Relaxed surfaces of In3GaSb4 (P-43m)

Miller indices refer to the conventional cell with roughly a = 6.5 Å. A slab's termination, or an adsorbate's site, needn't be the most stable one. Unless it was free, the lattice is the bulk crystal's, which may come from another functional.

A (110) slab (3 Ga, 9 In and 12 Sb atoms), relaxed in r2SCAN+rVV10 with the first 8 atoms held:
24
Lattice="6.3403 0 0 0 8.9665 0 0 0 25.6283" pbc="T T F"
Ga 0 0 11.653
Sb 4.812 2.161 11.653
In 0 4.483 11.653
Sb 4.812 6.805 11.653
Sb 1.528 0 13.815
In 3.17 2.242 13.895
In 3.17 6.725 13.895
Sb 1.528 4.483 13.975
Sb 4.615 2.363 6.762
Sb 4.615 6.603 6.762
In 5.897 0 7.557
Ga 5.914 4.483 7.641
In 3.265 2.23 9.266
Sb 1.582 4.483 9.335
In 3.265 6.736 9.266
Sb 1.563 0 9.494
Sb 4.857 2.316 16.154
Ga 0.061 4.483 16.222
Sb 4.857 6.65 16.154
In 0.127 0 16.295
In 2.735 2.281 17.952
In 2.735 6.686 17.952
Sb 1.174 4.483 18.644
Sb 1.414 0 18.837

A (100) slab (2 Ga, 6 In and 8 Sb atoms), relaxed in r2SCAN+rVV10:
16
Lattice="6.3403 0 0 0 6.3403 0 0 0 27.0206" pbc="T T F"
In 3.17 0 8.405
Sb 5.174 1.785 8.571
Sb 1.166 4.555 8.571
In 3.17 3.17 10.181
Ga 0 0 10.277
Sb 1.573 1.502 11.828
Sb 4.767 4.838 11.828
In 0 3.17 13.439
In 3.17 0 13.582
Sb 4.838 1.573 15.192
Sb 1.502 4.767 15.192
Ga 0 0 16.744
In 3.17 3.17 16.839
Sb 1.785 1.166 18.449
Sb 4.555 5.174 18.449
In 0 3.17 18.615

A (210) slab (4 Ga, 12 In and 16 Sb atoms), relaxed in r2SCAN+rVV10 with the first 12 atoms held:
32
Lattice="6.3403 0 0 0 14.1773 0 0 0 25.5804" pbc="T T F"
Sb 1.528 10.658 11.271
Sb 4.812 3.62 11.372
Ga 0 5.671 12.056
In 3.17 12.76 12.056
Sb 4.812 7.721 12.74
Sb 1.528 0.684 12.841
In 3.17 2.835 13.474
In 0 9.924 13.474
Sb 1.528 4.987 14.107
Sb 4.812 12.127 14.208
Ga 0 0 14.891
In 3.17 7.089 14.891
In 0.591 8.275 7.153
Sb 2.08 11.277 7.252
Sb 1.408 2.094 8.065
Sb 4.308 9.614 8.248
In 2.774 13.825 8.277
Ga 0.008 11.191 9.162
In 2.729 4.071 9.545
Sb 1.234 6.44 9.782
Sb 4.981 13.381 9.89
In 0.111 1.49 10.53
In 3.127 8.429 10.571
Sb 1.742 9.338 15.635
Sb 4.607 1.963 15.79
In 5.923 4.488 16.107
In 3.246 11.614 16.483
In 1.772 2.124 17.121
Ga 5.983 8.962 17.122
Sb 1.051 13.268 17.221
Sb 4.615 6.669 17.367
Sb 5.449 11.302 18.309

A (210) slab (8 Ga, 24 In and 32 Sb atoms), relaxed in r2SCAN+rVV10 with the first 24 atoms held:
64
Lattice="12.6806 0 0 0 14.1773 0 0 0 25.6819" pbc="T T F"
Sb 1.528 12.025 10.79
Sb 7.869 12.025 10.79
In 3.17 0 11.423
In 9.51 0 11.423
In 0 7.089 11.423
In 6.34 7.089 11.423
Sb 1.528 2.152 12.056
Sb 7.869 2.152 12.056
Sb 4.812 9.291 12.157
Sb 11.152 9.291 12.157
In 3.17 4.253 12.841
In 9.51 4.253 12.841
Ga 0 11.342 12.841
Ga 6.34 11.342 12.841
Sb 4.812 13.392 13.524
Sb 11.152 13.392 13.524
Sb 1.528 6.354 13.626
Sb 7.869 6.354 13.626
In 0 1.418 14.259
In 6.34 1.418 14.259
In 3.17 8.506 14.259
In 9.51 8.506 14.259
Sb 1.528 10.658 14.891
Sb 7.869 10.658 14.891
Sb 0.916 3.41 7.574
Sb 10.973 10.827 7.564
Sb 5.247 9.985 7.721
In 2.018 0.791 7.845
Sb 8.539 2.624 7.943
Ga 0.009 9.15 8.267
In 12.651 12.981 8.563
In 2.819 4.952 8.791
In 8.793 5.293 8.945
Sb 7.465 7.958 8.889
In 5.868 12.393 8.867
Sb 4.664 0.748 9.084
Sb 10.751 1.03 9.129
Sb 1.82 7.685 9.293
Ga 6.552 2.615 9.795
In 3.391 10.058 9.846
In 9.425 9.805 9.917
Ga 12.549 2.82 10.006
Sb 4.941 4.722 10.593
Sb 11.093 4.951 10.617
Sb 4.753 3.556 15.065
Sb 11.282 3.785 15.089
Ga 6.209 5.686 15.676
In 9.732 12.626 15.836
In 3.085 12.878 15.765
Ga 0.211 5.891 15.887
Sb 8.16 0.821 16.389
Sb 4.411 7.477 16.553
Sb 11.005 7.758 16.598
In 2.453 3.214 16.737
Sb 1.125 0.548 16.792
In 12.208 10.29 16.815
In 9.159 3.555 16.89
In 6.311 9.702 17.119
Ga 6.35 13.534 17.415
Sb 2.198 5.882 17.738
In 8.358 7.716 17.837
Sb 11.587 12.699 17.961
Sb 7.257 5.097 18.108
Sb 4.632 11.856 18.118

A (110) slab (5 Ga, 15 In and 20 Sb atoms), relaxed in r2SCAN+rVV10 with the first 16 atoms held:
40
Lattice="6.3403 0 0 0 8.9665 0 0 0 34.5949" pbc="T T F"
Sb 1.528 0 13.815
In 3.17 2.242 13.895
In 3.17 6.725 13.895
Sb 1.528 4.483 13.975
In 0 0 16.137
Sb 4.812 2.322 16.137
Ga 0 4.483 16.137
Sb 4.812 6.645 16.137
Sb 1.528 4.483 18.298
In 3.17 2.242 18.378
In 3.17 6.725 18.378
Sb 1.528 0 18.458
Ga 0 0 20.62
Sb 4.812 2.161 20.62
In 0 4.483 20.62
Sb 4.812 6.805 20.62
Sb 4.591 2.364 6.69
Sb 4.591 6.602 6.69
In 5.851 0 7.521
Ga 5.874 4.483 7.598
In 3.216 2.227 9.178
In 3.216 6.739 9.178
Sb 1.542 4.483 9.298
Sb 1.52 0 9.456
Ga 6.326 0 11.646
Sb 4.764 2.157 11.563
In 6.325 4.483 11.642
Sb 4.764 6.81 11.563
Sb 1.453 0 22.872
In 3.166 2.213 22.888
In 3.166 6.753 22.888
Sb 1.519 4.483 22.995
Sb 4.823 2.322 25.167
Ga 0.037 4.483 25.228
Sb 4.823 6.644 25.167
In 0.069 0 25.366
In 2.704 2.288 26.968
In 2.704 6.678 26.968
Sb 1.133 4.483 27.658
Sb 1.405 0 27.873
